Relaxed surfaces of RuIr2Sn7 (I4/mmm)

Miller indices refer to the conventional cell with roughly a = 9.4 Å, c = 9.4 Å. A slab's termination, or an adsorbate's site, needn't be the most stable one. Unless it was free, the lattice is the bulk crystal's, which may come from another functional.

A (211) slab (8 Ir, 4 Ru and 28 Sn atoms), relaxed in r2SCAN:
40
Lattice="8.1504 0 0 -0.0722 13.2946 0 0 0 22.089" pbc="T T F"
Sn 3.033 0.135 7.303
Sn 1.261 10.183 7.296
Sn 4.081 4.871 8.246
Sn 4.155 8.507 8.181
Sn 6.298 11.312 8.339
Sn 0.78 6.665 8.429
Sn 6.3 2.045 8.488
Ru 3.555 11.116 8.52
Ir 3.669 2.273 8.742
Ir 6.046 6.663 8.678
Sn 7.24 8.851 9.72
Ru 1.829 9.005 9.706
Ir 1.893 4.398 9.817
Sn 7.29 4.512 9.785
Sn 4.535 13.248 9.782
Ir 7.283 0.014 9.927
Sn 1.297 1.729 9.882
Sn 1.29 11.719 9.986
Sn 2.645 6.743 10.836
Sn 4.025 10.035 10.945
Sn 4.126 3.348 11.144
Sn 5.505 6.64 11.253
Sn 6.86 1.665 12.103
Ir 0.939 0.075 12.162
Sn 6.854 11.654 12.207
Sn 3.615 0.136 12.307
Sn 0.861 8.872 12.304
Ir 6.257 8.986 12.272
Ru 6.321 4.379 12.383
Sn 0.91 4.533 12.369
Ir 4.481 11.11 13.347
Ir 2.104 6.721 13.411
Ru 4.595 2.268 13.569
Sn 1.851 11.339 13.601
Sn 1.852 2.072 13.75
Sn 7.371 6.719 13.66
Sn 4.069 8.512 13.843
Sn 3.996 4.877 13.908
Sn 6.889 3.2 14.793
Sn 5.117 13.248 14.786

A (211) slab with C added as an adsorbate (1 C, 8 Ir, 4 Ru and 28 Sn atoms), relaxed in r2SCAN with the first 22 atoms held:
41
Lattice="8.1504 0 0 -0.0722 13.2946 0 0 0 22.089" pbc="T T F"
Sn 1.261 10.183 6.046
Sn 3.033 0.135 6.053
Sn 4.155 8.507 6.931
Sn 4.081 4.871 6.996
Sn 6.298 11.312 7.089
Sn 6.3 2.045 7.238
Sn 0.78 6.665 7.179
Ru 3.555 11.116 7.27
Ir 6.046 6.663 7.428
Ir 3.669 2.273 7.492
Sn 7.29 4.512 8.535
Sn 7.24 8.851 8.47
Ru 1.829 9.005 8.456
Sn 4.535 13.248 8.532
Sn 1.297 1.729 8.632
Ir 1.893 4.398 8.567
Ir 7.283 0.014 8.677
Sn 1.29 11.719 8.736
Sn 2.645 6.743 9.586
Sn 4.025 10.035 9.695
Sn 4.126 3.348 9.894
Sn 5.505 6.64 10.003
Ir 0.918 0.086 10.912
Sn 6.851 1.672 10.901
Sn 3.603 0.141 11.041
Sn 0.898 8.962 11.013
Ir 6.263 8.973 11.041
Sn 6.833 11.653 10.962
Ru 6.291 4.324 11.134
Sn 0.87 4.585 11.121
Ir 4.465 11.133 12.104
Ir 2.058 6.768 12.164
Ru 4.547 2.285 12.328
Sn 1.834 11.38 12.376
Sn 1.837 2.099 12.458
Sn 7.464 6.994 12.586
Sn 4.07 8.521 12.583
Sn 3.943 4.896 12.887
C 6.188 5.23 12.888
Sn 5.007 13.271 13.573
Sn 6.676 3.256 13.811

A (211) slab with C added as an adsorbate (1 C, 8 Ir, 4 Ru and 28 Sn atoms), relaxed in r2SCAN with the first 22 atoms held:
41
Lattice="8.1504 0 0 -0.0722 13.2946 0 0 0 22.089" pbc="T T F"
Sn 1.261 10.183 6.046
Sn 3.033 0.135 6.053
Sn 4.155 8.507 6.931
Sn 4.081 4.871 6.996
Sn 6.298 11.312 7.089
Sn 6.3 2.045 7.238
Sn 0.78 6.665 7.179
Ru 3.555 11.116 7.27
Ir 6.046 6.663 7.428
Ir 3.669 2.273 7.492
Sn 7.29 4.512 8.535
Sn 7.24 8.851 8.47
Ru 1.829 9.005 8.456
Sn 4.535 13.248 8.532
Sn 1.297 1.729 8.632
Ir 1.893 4.398 8.567
Ir 7.283 0.014 8.677
Sn 1.29 11.719 8.736
Sn 2.645 6.743 9.586
Sn 4.025 10.035 9.695
Sn 4.126 3.348 9.894
Sn 5.505 6.64 10.003
Ir 0.952 0.057 10.946
Sn 6.876 1.681 10.866
Sn 6.875 11.709 10.888
Sn 0.862 8.847 11.02
Sn 3.619 0.157 11.066
Ru 6.303 4.37 11.131
Sn 0.866 4.464 11.084
Ir 6.239 9.052 11.088
Ir 4.562 11.066 12.105
Ir 1.957 6.657 12.151
Ru 4.584 2.291 12.328
C 4.888 9.162 12.422
Sn 1.867 11.322 12.385
Sn 1.86 2.076 12.536
Sn 7.366 6.653 12.475
Sn 3.964 4.919 12.641
Sn 6.853 3.24 13.565
Sn 3.12 8.583 13.603
Sn 5.156 13.293 13.556

A (211) slab with CH3 added as an adsorbate (1 C, 3 H, 8 Ir, 4 Ru and 28 Sn atoms), relaxed in r2SCAN with the first 22 atoms held:
44
Lattice="8.1504 0 0 -0.0722 13.2946 0 0 0 22.089" pbc="T T F"
Sn 1.261 10.183 6.046
Sn 3.033 0.135 6.053
Sn 4.155 8.507 6.931
Sn 4.081 4.871 6.996
Sn 6.298 11.312 7.089
Sn 6.3 2.045 7.238
Sn 0.78 6.665 7.179
Ru 3.555 11.116 7.27
Ir 6.046 6.663 7.428
Ir 3.669 2.273 7.492
Sn 7.29 4.512 8.535
Sn 7.24 8.851 8.47
Ru 1.829 9.005 8.456
Sn 4.535 13.248 8.532
Sn 1.297 1.729 8.632
Ir 1.893 4.398 8.567
Ir 7.283 0.014 8.677
Sn 1.29 11.719 8.736
Sn 2.645 6.743 9.586
Sn 4.025 10.035 9.695
Sn 4.126 3.348 9.894
Sn 5.505 6.64 10.003
Ir 0.932 0.051 10.904
Sn 6.853 1.646 10.854
Ir 6.265 8.985 11.02
Sn 6.88 11.649 11.003
Sn 3.595 0.102 11.062
Ru 6.327 4.376 11.137
Sn 0.915 4.517 11.118
Sn 0.905 8.954 11.076
Ir 4.483 11.094 12.085
Ir 2.102 6.715 12.156
Ru 4.587 2.248 12.317
Sn 7.395 6.745 12.369
Sn 1.834 2.029 12.507
Sn 1.823 11.357 12.523
Sn 4.051 8.516 12.588
Sn 3.983 4.86 12.654
Sn 6.891 3.166 13.533
Sn 5.083 13.22 13.551
H 0.036 11.33 14.597
C 1.123 11.397 14.583
H 1.436 12.339 15.032
H 1.559 10.564 15.132

A (211) slab with CH3 added as an adsorbate (1 C, 3 H, 8 Ir, 4 Ru and 28 Sn atoms), relaxed in r2SCAN with the first 22 atoms held:
44
Lattice="8.1504 0 0 -0.0722 13.2946 0 0 0 22.089" pbc="T T F"
Sn 1.261 10.183 6.046
Sn 3.033 0.135 6.053
Sn 4.155 8.507 6.931
Sn 4.081 4.871 6.996
Sn 6.298 11.312 7.089
Sn 6.3 2.045 7.238
Sn 0.78 6.665 7.179
Ru 3.555 11.116 7.27
Ir 6.046 6.663 7.428
Ir 3.669 2.273 7.492
Sn 7.29 4.512 8.535
Sn 7.24 8.851 8.47
Ru 1.829 9.005 8.456
Sn 4.535 13.248 8.532
Sn 1.297 1.729 8.632
Ir 1.893 4.398 8.567
Ir 7.283 0.014 8.677
Sn 1.29 11.719 8.736
Sn 2.645 6.743 9.586
Sn 4.025 10.035 9.695
Sn 4.126 3.348 9.894
Sn 5.505 6.64 10.003
Ir 0.941 0.069 10.91
Sn 6.868 1.658 10.869
Sn 0.864 8.883 11.04
Ir 6.257 8.987 11.027
Sn 6.857 11.651 10.955
Sn 3.628 0.111 11.056
Sn 0.89 4.54 11.124
Ru 6.322 4.388 11.157
Ir 4.486 11.097 12.102
Ir 2.072 6.732 12.162
Ru 4.595 2.249 12.335
Sn 1.898 2.059 12.442
Sn 7.377 6.765 12.444
Sn 1.85 11.334 12.36
Sn 3.93 4.893 12.645
Sn 4.07 8.497 12.589
Sn 6.586 3.381 13.545
Sn 5.129 13.222 13.554
H 0.505 4.164 15.124
C 7.75 3.606 15.35
H 7.994 2.622 15.743
H 7.14 4.151 16.068

A (211) slab (8 Ir, 4 Ru and 28 Sn atoms), relaxed in HSE06+D4 with the first 22 atoms held:
40
Lattice="8.1504 0 0 -0.0722 13.2946 0 0 0 22.089" pbc="T T F"
Sn 1.261 10.183 6.046
Sn 3.033 0.135 6.053
Sn 4.155 8.507 6.931
Sn 4.081 4.871 6.996
Sn 6.298 11.312 7.089
Sn 6.3 2.045 7.238
Sn 0.78 6.665 7.179
Ru 3.555 11.116 7.27
Ir 6.046 6.663 7.428
Ir 3.669 2.273 7.492
Sn 7.29 4.512 8.535
Sn 7.24 8.851 8.47
Ru 1.829 9.005 8.456
Sn 4.535 13.248 8.532
Sn 1.297 1.729 8.632
Ir 1.893 4.398 8.567
Ir 7.283 0.014 8.677
Sn 1.29 11.719 8.736
Sn 2.645 6.743 9.586
Sn 4.025 10.035 9.695
Sn 4.126 3.348 9.894
Sn 5.505 6.64 10.003
Sn 6.852 1.677 10.779
Ir 0.935 0.082 10.876
Sn 6.847 11.648 10.878
Sn 3.615 0.145 11.007
Sn 0.869 8.87 11.013
Ir 6.275 8.98 10.999
Ru 6.329 4.389 11.097
Sn 0.913 4.527 11.082
Ir 4.494 11.11 12.042
Ir 2.098 6.715 12.125
Sn 1.864 11.327 12.221
Ru 4.621 2.272 12.263
Sn 7.372 6.716 12.316
Sn 1.895 2.093 12.386
Sn 4.064 8.51 12.512
Sn 4.001 4.868 12.591
Sn 6.931 3.192 13.447
Sn 5.182 13.255 13.409

A (211) slab with C added as an adsorbate (1 C, 8 Ir, 4 Ru and 28 Sn atoms), relaxed in HSE06+D4 with the first 22 atoms held:
41
Lattice="8.1504 0 0 -0.0722 13.2946 0 0 0 22.089" pbc="T T F"
Sn 1.261 10.183 6.046
Sn 3.033 0.135 6.053
Sn 4.155 8.507 6.931
Sn 4.081 4.871 6.996
Sn 6.298 11.312 7.089
Sn 6.3 2.045 7.238
Sn 0.78 6.665 7.179
Ru 3.555 11.116 7.27
Ir 6.046 6.663 7.428
Ir 3.669 2.273 7.492
Sn 7.29 4.512 8.535
Sn 7.24 8.851 8.47
Ru 1.829 9.005 8.456
Sn 4.535 13.248 8.532
Sn 1.297 1.729 8.632
Ir 1.893 4.398 8.567
Ir 7.283 0.014 8.677
Sn 1.29 11.719 8.736
Sn 2.645 6.743 9.586
Sn 4.025 10.035 9.695
Sn 4.126 3.348 9.894
Sn 5.505 6.64 10.003
Sn 6.85 1.688 10.827
Ir 0.914 0.097 10.878
Sn 6.826 11.659 10.89
Sn 3.607 0.157 10.992
Sn 0.902 8.966 10.981
Ir 6.269 8.984 10.998
Ru 6.293 4.323 11.077
Sn 0.856 4.599 11.093
Ir 2.052 6.776 12.13
Ir 4.474 11.143 12.059
Sn 1.85 11.377 12.246
Sn 1.858 2.123 12.341
Ru 4.558 2.294 12.274
Sn 7.454 6.995 12.47
Sn 4.064 8.533 12.502
Sn 3.957 4.894 12.786
C 6.206 5.257 12.821
Sn 5.018 13.287 13.494
Sn 6.677 3.285 13.724

A (211) slab with CH3 added as an adsorbate (1 C, 3 H, 8 Ir, 4 Ru and 28 Sn atoms), relaxed in HSE06+D4 with the first 22 atoms held:
44
Lattice="8.1504 0 0 -0.0722 13.2946 0 0 0 22.089" pbc="T T F"
Sn 1.261 10.183 6.046
Sn 3.033 0.135 6.053
Sn 4.155 8.507 6.931
Sn 4.081 4.871 6.996
Sn 6.298 11.312 7.089
Sn 6.3 2.045 7.238
Sn 0.78 6.665 7.179
Ru 3.555 11.116 7.27
Ir 6.046 6.663 7.428
Ir 3.669 2.273 7.492
Sn 7.29 4.512 8.535
Sn 7.24 8.851 8.47
Ru 1.829 9.005 8.456
Sn 4.535 13.248 8.532
Sn 1.297 1.729 8.632
Ir 1.893 4.398 8.567
Ir 7.283 0.014 8.677
Sn 1.29 11.719 8.736
Sn 2.645 6.743 9.586
Sn 4.025 10.035 9.695
Sn 4.126 3.348 9.894
Sn 5.505 6.64 10.003
Sn 6.837 1.652 10.785
Ir 0.928 0.051 10.867
Sn 6.868 11.648 10.918
Sn 3.59 0.099 11.011
Sn 0.918 8.963 11.033
Ir 6.279 8.982 10.993
Ru 6.333 4.384 11.099
Sn 0.918 4.51 11.08
Ir 4.49 11.09 12.034
Ir 2.094 6.709 12.122
Ru 4.602 2.25 12.256
Sn 7.4 6.741 12.271
Sn 1.866 2.038 12.4
Sn 1.828 11.353 12.439
Sn 4.036 8.516 12.506
Sn 3.989 4.852 12.586
Sn 6.934 3.146 13.434
Sn 5.121 13.229 13.442
H 0.04 11.412 14.5
C 1.129 11.389 14.485
H 1.493 10.507 15.01
H 1.52 12.288 14.962
